Relaxed structures from a DFT study of self-trapped holes (a peroxide at charge +2) in amorphous In-Ga-Zn oxide (In:Ga:Zn = 1:3:2)

They can include metastable forms and reference structures, such as a clean host or a free molecule. Learned potentials proposed many of the starting structures, and made any amorphous part.

A periodic cell (Ga36In12O96Zn24, charge +2), relaxed in r2SCAN:
168
Lattice="12.9295 0 0 0 12.9295 0 0 0 12.9295" pbc="T T T"
Ga 4.004 6.631 0.089
Ga 0.985 7.684 0.149
O 1.765 11.417 0.139
O 6.757 1.918 0.503
O 2.074 2.021 0.553
O 5.505 7.58 0.622
Ga 3.871 1.962 0.695
O 4.658 10.445 0.785
In 8.316 3.39 0.942
O 0.354 6.18 0.948
O 4.22 0.161 1.015
O 6.228 4.979 1.067
Ga 7.206 6.611 1.075
In 11.221 6.082 1.327
Ga 10.978 9.705 1.359
O 3.274 5.645 1.451
O 1.513 8.701 1.662
Ga 1.319 10.564 1.721
O 7.24 12.161 1.724
O 10.319 12.545 1.655
O 0.322 0.54 1.759
O 8.883 5.15 1.888
O 12.393 10.75 2.004
Ga 6.847 1.033 2.116
O 10.764 7.965 2.078
O 9.286 9.969 2.126
Ga 1.329 1.984 2.246
O 4.364 2.968 2.181
Ga 4.735 4.762 2.155
Zn 1.437 5.193 2.206
In 5.021 11.659 2.516
Ga 8.899 11.688 2.473
O 8.343 1.996 2.581
O 7.44 7.647 2.571
Ga 11.913 12.632 2.647
O 0.656 3.552 2.775
O 2.666 11.305 2.845
Ga 9.109 8.306 3.106
O 11.324 5.163 3.189
Ga 2.204 7.994 3.281
O 5.635 0.669 3.485
Zn 5.698 7.571 3.509
O 3.972 8.346 3.576
O 2.319 1.318 3.727
O 11.246 1.277 3.709
Ga 9.381 4.992 3.665
O 5.19 5.62 3.675
Zn 11.94 3.333 3.801
Zn 4.097 2.005 3.877
O 1.554 6.368 3.856
Ga 9.403 1.478 4.039
Ga 1.861 12.481 4.029
O 9.115 12.415 4.132
O 9.537 6.771 4.309
O 5.498 10.676 4.271
O 0.018 12.356 4.295
O 9.878 3.41 4.526
O 1.663 9.295 4.485
Zn 11.578 6.505 4.57
O 8.951 9.363 4.685
In 3.624 9.996 4.906
In 5.864 4.535 5.22
O 7.905 4.873 5.225
Zn 7.016 9.816 5.189
O 6.523 7.886 5.31
Ga 12.15 0.751 5.432
Zn 6.283 1.112 5.35
O 8.122 1.646 5.429
O 4.994 2.709 5.447
O 2.786 11.895 5.542
O 12.47 2.666 5.631
Ga 1.509 5.798 5.618
Zn 8.107 6.82 5.67
O 12.632 5.355 5.846
O 11.68 8.046 5.768
Zn 0.402 9.069 5.814
Ga 9.466 11.747 5.838
Ga 8.594 3.296 6.098
Ga 10.04 8.864 6.086
O 2.446 4.343 6.188
O 10.604 0.219 6.305
O 7.753 11.211 6.365
Zn 5.295 7.392 6.701
O 0.616 0.571 6.765
In 1.36 2.578 6.767
O 1.316 7.285 6.814
O 10.494 10.489 6.766
Ga 11.659 3.954 6.854
O 3.877 8.949 6.889
Ga 1.567 11.93 6.943
O 5.299 5.537 6.954
O 8.99 7.774 7.145
O 0.537 10.447 7.14
O 5.899 0.493 7.171
O 10.04 3.01 7.273
Zn 3.964 3.907 7.344
O 10.686 5.455 7.507
O 7.4 3.419 7.627
In 12.272 6.782 7.596
O 5.237 9.119 7.576
Zn 4.032 0.497 7.778
Zn 9.989 1.183 7.835
Ga 7.031 12.045 7.784
O 3.06 2.192 7.896
Zn 2.365 8.27 8.076
O 0.034 3.485 8.167
O 2.748 12.072 8.339
In 11.822 10.501 8.447
O 8.433 0.067 8.547
Zn 6.639 1.85 8.527
Zn 9.393 4.461 8.542
Zn 6.456 4.911 8.518
O 11.985 8.457 8.819
Ga 8.795 7.537 8.922
O 6.087 11.244 9.122
O 4.777 4.146 9.174
O 8.031 5.836 9.235
O 3.36 7.046 9.364
Zn 6.028 9.328 9.47
O 10.713 0.935 9.611
O 4.774 0.973 9.625
O 2.196 9.46 9.629
O 12.758 6.025 9.65
Ga 0.418 4.298 9.789
O 7.832 8.801 9.788
O 10.37 10.897 9.933
Ga 2.011 11.321 9.873
O 0.162 11.569 9.889
Ga 3.648 5.369 10.009
Ga 9.469 12.492 10.032
O 2.232 4.169 10.126
In 3.167 2.254 10.154
Ga 5.035 12.188 10.246
In 12.656 0.923 10.259
O 9.922 3.931 10.313
O 7.154 1.948 10.351
O 10.048 7.391 10.405
Ga 11.972 7.531 10.445
O 1.719 0.86 10.748
Ga 3.257 8.401 10.659
Zn 8.776 2.509 11.007
O 12.649 3.057 10.998
O 4.943 9.003 11.043
O 3.495 11.542 11.009
In 8.982 5.675 11.302
Zn 11.737 11.07 11.462
O 4.53 5.577 11.609
In 8.936 8.973 11.636
Ga 6.102 1.446 11.729
Ga 11.124 3.635 11.749
O 8.91 12.816 11.744
O 5.88 12.564 11.831
O 12.732 8.313 11.87
O 4.569 2.555 11.967
O 7.728 4.125 11.965
Zn 5.825 4.286 12.111
O 12.091 12.921 12.081
O 2.666 7.648 12.246
O 10.81 5.301 12.426
O 7.333 9.949 12.508
O 10.591 9.918 12.516
O 8.289 7.132 12.611
Zn 7.505 11.836 12.632
O 9.987 2.472 12.698
Ga 5.679 9.239 12.747
Zn 1.016 0.364 12.811
Zn 10.402 0.527 12.896
Ga 3.583 11.691 12.858

A periodic cell (Ga36In12O96Zn24, charge +2), relaxed in HSE06:
168
Lattice="12.9295 0 0 0 12.9295 0 0 0 12.9295" pbc="T T T"
Ga 4.02 6.634 0.106
Ga 1.011 7.689 0.146
O 1.766 11.42 0.156
O 6.754 1.907 0.488
O 2.076 2.01 0.564
O 5.514 7.582 0.633
Ga 3.867 1.952 0.695
O 4.666 10.448 0.786
In 8.313 3.37 0.942
O 0.38 6.184 0.939
O 4.227 0.152 1.005
O 6.186 4.988 1.055
Ga 7.228 6.571 1.097
In 11.273 6.111 1.31
Ga 10.975 9.711 1.353
O 3.274 5.654 1.463
O 0.288 0.569 1.746
O 1.514 8.7 1.671
Ga 1.316 10.559 1.727
O 7.251 12.152 1.716
O 10.32 12.543 1.662
O 8.778 5.136 1.9
O 12.391 10.749 1.999
Ga 6.844 1.016 2.094
O 10.754 7.966 2.055
O 9.302 9.976 2.144
Ga 1.321 1.983 2.246
O 4.358 2.967 2.169
Ga 4.723 4.758 2.158
Zn 1.444 5.191 2.213
In 5.017 11.652 2.512
Ga 8.901 11.692 2.477
O 8.339 1.974 2.564
O 7.446 7.652 2.564
Ga 11.912 12.637 2.645
O 0.651 3.55 2.773
O 2.658 11.303 2.844
O 11.294 5.172 3.149
Ga 9.108 8.309 3.102
Ga 2.207 7.996 3.292
O 5.642 0.65 3.467
Zn 5.7 7.564 3.503
Ga 9.363 5 3.639
O 3.969 8.34 3.599
O 2.324 1.304 3.706
O 11.236 1.278 3.717
O 5.202 5.608 3.673
Zn 11.93 3.342 3.796
Zn 4.106 1.988 3.851
O 1.558 6.372 3.863
Ga 9.398 1.478 4.027
Ga 1.863 12.477 4.031
O 9.111 12.414 4.136
O 9.534 6.766 4.296
O 5.484 10.671 4.261
O 0.021 12.37 4.279
O 9.867 3.423 4.493
O 1.671 9.287 4.501
Zn 11.553 6.497 4.57
O 8.95 9.349 4.691
In 3.624 9.989 4.914
In 5.869 4.525 5.208
O 7.898 4.873 5.228
Zn 7.017 9.827 5.185
Zn 6.295 1.118 5.343
O 6.529 7.89 5.304
Ga 12.156 0.762 5.421
O 8.133 1.662 5.423
O 5.019 2.702 5.405
O 2.779 11.877 5.536
O 12.479 2.674 5.63
Ga 1.489 5.801 5.619
Zn 8.115 6.827 5.665
O 12.614 5.361 5.833
O 11.673 8.047 5.773
Zn 0.395 9.077 5.821
Ga 9.474 11.748 5.838
Ga 8.618 3.31 6.079
Ga 10.037 8.864 6.094
O 2.427 4.353 6.196
O 10.625 0.206 6.302
O 7.759 11.222 6.37
O 0.643 0.585 6.729
Zn 5.303 7.378 6.675
In 1.362 2.586 6.773
O 1.3 7.274 6.825
O 10.491 10.487 6.767
Ga 11.674 3.962 6.859
O 5.308 5.522 6.934
O 3.889 8.961 6.907
Ga 1.573 11.94 6.942
O 0.522 10.472 7.132
O 5.917 0.515 7.185
O 10.064 3.014 7.245
O 8.999 7.77 7.157
Zn 3.935 3.955 7.375
O 10.704 5.45 7.532
In 12.264 6.789 7.6
O 5.21 9.071 7.585
O 7.47 3.444 7.65
Zn 4.043 0.528 7.805
Zn 10.018 1.189 7.817
Ga 7.032 12.051 7.787
O 3.057 2.215 7.905
Zn 2.386 8.238 8.082
O 0.051 3.501 8.161
O 2.746 12.085 8.34
In 11.827 10.5 8.443
O 8.427 0.092 8.547
Zn 6.738 1.841 8.508
Zn 9.387 4.451 8.541
Zn 6.462 4.912 8.514
O 11.978 8.459 8.822
Ga 8.806 7.535 8.935
O 6.065 11.251 9.104
O 4.775 4.184 9.177
O 8.033 5.848 9.25
O 3.352 7.036 9.388
Zn 6.053 9.341 9.487
O 10.737 0.932 9.587
O 12.764 6.029 9.65
O 2.208 9.447 9.629
O 4.74 0.966 9.661
Ga 0.417 4.302 9.791
O 7.856 8.806 9.801
O 10.387 10.926 9.906
Ga 2.013 11.298 9.856
O 0.173 11.564 9.882
Ga 3.641 5.367 10.039
Ga 9.483 12.51 10.019
O 2.229 4.163 10.136
In 3.147 2.249 10.163
Ga 5.016 12.178 10.247
In 12.651 0.918 10.272
O 9.905 3.937 10.326
O 7.136 1.96 10.355
O 10.054 7.381 10.419
Ga 11.975 7.529 10.444
Ga 3.271 8.401 10.666
O 1.696 0.888 10.758
Zn 8.745 2.533 11.033
O 12.625 3.069 10.988
O 4.952 9.007 11.05
O 3.479 11.535 11.014
In 8.977 5.671 11.308
Zn 11.721 11.068 11.448
O 4.52 5.574 11.628
Ga 6.077 1.435 11.713
In 8.925 8.941 11.662
O 8.918 12.808 11.728
Ga 11.109 3.635 11.754
O 5.884 12.555 11.814
O 12.738 8.286 11.877
O 4.559 2.547 11.971
O 7.724 4.132 11.986
Zn 5.811 4.272 12.126
O 12.079 12.914 12.073
O 2.69 7.662 12.26
O 10.782 5.28 12.465
O 7.336 9.939 12.508
O 10.582 9.899 12.509
O 8.28 7.113 12.613
Zn 7.506 11.829 12.616
O 9.978 2.472 12.703
Zn 1.006 0.36 12.817
Ga 5.685 9.231 12.758
Zn 10.394 0.523 12.897
Ga 3.578 11.68 12.862

A periodic cell (Ga36In12O96Zn24, charge +1, net moment 1 μB), relaxed in HSE06:
168
Lattice="12.9295 0 0 0 12.9295 0 0 0 12.9295" pbc="T T T"
Ga 4.055 6.617 0.083
Ga 1.065 7.785 0.068
O 1.8 11.425 0.155
O 6.825 1.928 0.469
O 2.08 2.016 0.523
Ga 3.878 1.958 0.637
O 5.489 7.583 0.702
O 0.367 6.263 0.811
O 4.715 10.482 0.788
In 8.465 3.365 0.866
O 4.251 0.166 0.955
O 6.076 5.019 0.981
Ga 7.22 6.51 1.173
In 11.304 6.156 1.325
O 3.231 5.648 1.413
Ga 11.01 9.755 1.429
O 1.507 8.733 1.627
Ga 1.326 10.589 1.736
O 7.284 12.186 1.709
O 10.35 12.547 1.664
O 0.34 0.556 1.768
O 8.56 5.087 1.996
Ga 6.921 1.073 2.084
O 4.32 2.972 2.121
Ga 4.681 4.762 2.134
Zn 1.413 5.215 2.103
O 10.759 7.99 2.083
O 12.422 10.784 2.068
Ga 1.324 2.027 2.206
O 9.317 10.002 2.178
O 8.427 1.999 2.544
In 5.117 11.723 2.456
Ga 8.926 11.724 2.494
O 7.412 7.673 2.598
O 0.597 3.587 2.682
Ga 11.919 12.68 2.661
O 2.653 11.338 2.858
O 11.218 5.176 3.137
Ga 9.083 8.324 3.105
Ga 2.153 7.975 3.234
O 5.686 0.706 3.426
Zn 5.637 7.581 3.515
O 3.907 8.369 3.494
O 5.176 5.614 3.639
O 11.242 1.321 3.715
O 2.313 1.367 3.683
Ga 9.278 4.992 3.676
Zn 4.115 2.01 3.807
Zn 11.916 3.388 3.791
O 1.527 6.35 3.796
Ga 1.836 12.551 4
Ga 9.409 1.53 4.063
O 5.454 10.71 4.205
O 9.135 12.447 4.151
O 9.48 6.778 4.284
O 0.008 12.41 4.303
O 1.576 9.288 4.4
O 9.856 3.456 4.574
Zn 11.456 6.487 4.607
O 8.913 9.355 4.694
In 3.53 10.063 4.708
Zn 6.992 9.867 5.118
In 5.815 4.569 5.225
O 7.851 4.906 5.223
Zn 6.286 1.167 5.343
O 6.404 7.976 5.324
Ga 12.127 0.783 5.441
O 8.123 1.687 5.429
O 4.995 2.717 5.358
O 2.748 11.916 5.498
O 12.444 2.683 5.635
Ga 1.443 5.786 5.558
Zn 7.998 6.901 5.593
O 12.585 5.342 5.766
O 11.621 8.059 5.788
Zn 0.349 9.072 5.765
Ga 9.448 11.781 5.869
Ga 8.523 3.343 6.141
Ga 9.974 8.866 6.127
O 2.374 4.345 6.159
O 10.592 0.256 6.325
O 7.716 11.246 6.334
O 3.717 8.823 6.628
O 0.615 0.599 6.752
In 1.331 2.602 6.789
Ga 11.623 3.954 6.832
O 1.264 7.265 6.769
Zn 5.244 7.542 6.841
O 10.457 10.498 6.772
O 5.168 5.568 6.889
Ga 1.546 11.945 6.907
O 8.943 7.714 7.106
O 0.511 10.467 7.079
O 5.903 0.514 7.157
O 9.955 3.077 7.34
Zn 3.91 3.994 7.331
O 10.726 5.479 7.45
O 7.208 3.471 7.534
In 12.255 6.806 7.608
Zn 4.019 0.518 7.721
Ga 7.027 12.073 7.783
Zn 9.953 1.223 7.86
O 3.061 2.225 7.863
Zn 2.333 8.218 8.051
O 0.003 3.513 8.157
O 2.761 12.077 8.272
O 6.233 7.855 8.412
In 11.844 10.482 8.419
Zn 6.446 1.988 8.534
Zn 6.396 5.055 8.451
O 8.503 12.875 8.534
Zn 9.478 4.645 8.591
Ga 8.054 7.629 8.693
O 12.034 8.46 8.826
O 5.968 11.171 8.989
O 4.765 4.159 9.159
O 8.044 5.835 9.28
O 3.293 7.026 9.364
O 2.345 9.473 9.546
O 10.737 0.935 9.611
O 4.773 0.974 9.571
O 12.792 6.042 9.659
Zn 6.25 9.341 9.686
Ga 0.404 4.303 9.791
Ga 2.07 11.302 9.81
O 0.248 11.565 9.84
O 8.154 8.959 9.92
O 10.537 10.917 9.943
Ga 3.635 5.365 10.006
Ga 9.541 12.434 10.02
In 3.178 2.263 10.117
O 2.224 4.157 10.104
Ga 5.053 12.184 10.191
In 12.672 0.881 10.253
O 7.183 1.9 10.299
O 9.991 4.008 10.338
Ga 12.057 7.585 10.477
Ga 3.349 8.4 10.628
O 1.725 0.912 10.711
Zn 8.77 2.597 10.903
O 10.311 7.321 10.924
O 12.651 3.064 11.007
O 3.506 11.59 10.984
O 4.982 9.062 11.119
In 9.035 5.718 11.345
Zn 11.892 10.963 11.454
O 4.533 5.576 11.581
Ga 6.169 1.426 11.72
O 0.047 8.532 11.723
O 5.945 12.542 11.75
O 8.944 12.683 11.716
Ga 11.126 3.567 11.79
In 9.08 8.87 11.77
O 4.611 2.516 11.924
O 7.76 4.125 11.946
Zn 5.85 4.287 12.078
O 12.149 12.867 12.063
O 2.752 7.673 12.227
O 9.966 2.334 12.594
O 7.403 9.867 12.582
O 10.685 9.938 12.591
Zn 7.527 11.75 12.597
O 8.234 7.074 12.685
Zn 1.035 0.36 12.807
Zn 10.417 0.408 12.836
O 10.586 4.988 12.785
Ga 5.734 9.205 12.825
Ga 3.61 11.671 12.834
